ZrTiNb2Mn8 (P3m1)

ZrTiNb2Mn8 was modelled from ZrNbMn4 (P-3m1; itself a constructed crystal) by replacing 50% of the Zr by Ti in an ordered pattern.

Method
Our DFT code relaxed the cell in r2SCAN, with our DFT code's soft PAW datasets, plane waves to 500 eV, Gaussian smearing of 0.1 eV. A copy was also relaxed with the hybrid HISS (our DFT code) and PBEsol (our DFT code).

Computing times, on virtual CPUs of a shared AMD EPYC server
Method | k-points | One run
r2SCAN (our DFT code) | 8×8×4 | 79 s on 1 CPU
PBEsol (our DFT code) | 8×8×4 | 44 s on 1 CPU
LAK (VASP) | 8×8×4 | not given
MS1 (VASP) | 8×8×4 | not given
HSE06 (our DFT code) | 8×8×4 | 82 s on 8 CPUs
HISS (our DFT code) | 8×8×4 | 1.8 min on 8 CPUs
One run is the wall time to compute the 12-atom cell from scratch, at fixed geometry with those k-points, plus any analysis of its bands, orbitals and charges, which differs between methods.

The properties listed below are for a state with no moment on Mn. The formation energy's elemental references include antiferromagnetic fcc Mn. HISS tends to make a metal's bands too wide and its moments too large, so a GGA is often nearer to measurement. HISS is a doubly range-separated hybrid on PBE, with exact exchange only at middle range. The density of states is a broadened average over interpolated bands, and can be 20% or more from the value at the Fermi level itself. A review of the runs doubts the formation energy from r2SCAN (our DFT code), LAK (VASP), MS1 (VASP), HSE06 (our DFT code) and HISS (our DFT code), as a missing or small moment may come from starting with too little spin, or none.

Structure
The crystal is trigonal (P3m1). Its primitive cell in POSCAR format:
ZrTiNb2Mn8
1.0
4.7859 0 0
-2.393 4.1447 0
0 0 7.8968
Mn Ti Zr Nb
8 1 1 2
Direct
0 0 0.0012
0 0 0.4997
0.1716 0.8284 0.7473
0.8299 0.1701 0.2522
0.1716 0.3433 0.7473
0.8299 0.6598 0.2522
0.6567 0.8284 0.7473
0.3402 0.1701 0.2522
0.3333 0.6667 0.0649
0.6667 0.3333 0.9408
0.3333 0.6667 0.4348
0.6667 0.3333 0.5601

Properties
Property | Method and value
Formation energy (eV/atom) | r2SCAN gives 0.100, PBEsol gives −0.232
Volume per atom (Å³) | r2SCAN gives 13.05, HISS gives 12.79, PBEsol gives 12.84
Bulk modulus (GPa) | r2SCAN gives 242, PBEsol gives 245
Density of states within 0.4 eV of E_F (states/eV per atom) | r2SCAN gives 1.34, HISS gives 0.58, PBEsol gives 1.42

It has no band gap in r2SCAN, and the states at the Fermi level are mainly Mn d. It has none in HISS either. The machine-learned potential MACE-MPA-0 disagrees on the bulk modulus, giving 174 GPa.

Stability
At 0 K, PBEsol finds no imaginary vibration at the zone centre. In r2SCAN it is unstable against its elements.